Relaxed surfaces of Sr2BaAs2S6 (Cc)

Miller indices refer to the conventional cell with roughly a = 11.9 Å, b = 11.4 Å, c = 8.3 Å, beta = 93.3°. A slab's termination, or an adsorbate's site, needn't be the most stable one. Unless it was free, the lattice is the bulk crystal's, which may come from another functional.

A (010) slab (8 As, 4 Ba, 24 S and 8 Sr atoms), relaxed in r2SCAN+rVV10:
44
Lattice="8.3083 0 0 0.6873 11.8901 0 0 0 27.1742" pbc="T T F"
As 0.906 0.423 7.849
As 2.655 3.738 7.891
S 3.591 11.387 8.066
S 1.792 5.684 8.566
S 4.593 3.451 9.016
S 1.107 2.411 9.11
S 8.604 11.196 9.339
Sr 2.743 8.812 9.355
Ba 7.189 5.194 9.824
S 5.137 7.404 9.897
Sr 4.907 0.641 10.058
Ba 3.196 5.223 11.35
S 0.955 7.633 11.521
S 3.939 10.511 11.524
Sr 0.938 0.643 11.612
Sr 6.359 8.675 12.171
S 0.384 3.538 12.287
S 3.655 2.28 12.438
S 6.474 0.236 12.701
S 5.984 5.695 12.794
As 8.092 5.339 13.522
As 5.602 2.206 13.575
As 1.791 8.151 13.599
As 4.282 11.284 13.653
S 2.173 11.64 14.381
S 2.663 6.181 14.473
S 8.153 8.225 14.736
S 4.882 9.483 14.887
Sr 1.862 2.73 15.003
Sr 5.436 6.588 15.562
S 4.766 1.688 15.653
S 7.749 4.566 15.65
Ba 7.694 11.169 15.824
Sr 1.096 6.586 17.117
S 0.639 1.459 17.277
Ba 3.379 11.139 17.351
Sr 6.553 2.867 17.819
S 4.106 5.251 17.835
S 5.605 8.356 18.064
S 0.782 9.396 18.159
S 6.29 11.629 18.608
S 7.401 5.442 19.108
As 5.404 6.368 19.326
As 7.153 9.683 19.283

A (010) slab (12 As, 6 Ba, 36 S and 12 Sr atoms), relaxed in r2SCAN+rVV10 with the first 30 atoms held:
66
Lattice="8.3083 0 0 0.6873 11.8901 0 0 0 32.8877" pbc="T T F"
S 6.729 0.358 12.708
S 6.183 5.911 12.878
As 4.53 11.439 13.539
As 5.887 2.326 13.561
As 8.34 5.494 13.636
As 2.077 8.271 13.613
S 2.373 11.856 14.296
S 2.919 6.303 14.466
S 8.414 8.311 14.784
S 5.241 9.611 14.797
Sr 2.26 2.964 14.966
S 5.034 1.628 15.585
S 7.982 4.538 15.703
Ba 7.917 11.22 15.738
Sr 5.603 6.669 15.769
Sr 1.449 6.669 17.119
Ba 3.763 11.22 17.15
S 3.828 4.538 17.185
S 0.88 1.628 17.303
Sr 6.414 2.964 17.921
S 4.26 8.311 18.104
S 1.087 9.611 18.091
S 7.073 6.303 18.421
S 6.527 11.856 18.591
As 1.733 2.326 19.327
As 4.186 5.494 19.252
As 6.231 8.271 19.274
As 8.684 11.439 19.349
S 2.029 5.911 20.01
S 2.575 0.358 20.18
As 1.103 0.592 7.826
As 2.885 3.922 7.878
S 3.78 11.547 8.072
S 2.021 5.859 8.582
S 4.818 3.604 8.997
S 1.305 2.597 9.067
Sr 2.968 8.921 9.324
S 8.79 11.382 9.319
Ba 7.435 5.342 9.894
S 5.386 7.559 9.886
Sr 5.158 0.779 10.016
Ba 3.462 5.391 11.351
S 1.209 7.767 11.543
S 4.143 10.649 11.464
Sr 1.165 0.848 11.554
Sr 6.621 8.788 12.188
S 0.653 3.731 12.318
S 3.948 2.436 12.399
S 8.102 2.436 20.489
S 4.807 3.731 20.569
Sr 2.467 8.788 20.699
Sr 5.319 0.848 21.334
S 5.364 7.767 21.344
S 8.297 10.649 21.424
Ba 7.616 5.391 21.537
Sr 1.004 0.779 22.871
Ba 3.281 5.342 22.994
S 1.232 7.559 23.002
Sr 7.122 8.921 23.563
S 4.636 11.382 23.569
S 5.459 2.597 23.821
S 0.664 3.604 23.891
S 6.175 5.859 24.306
S 7.934 11.547 24.815
As 7.04 3.922 25.01
As 5.257 0.592 25.061
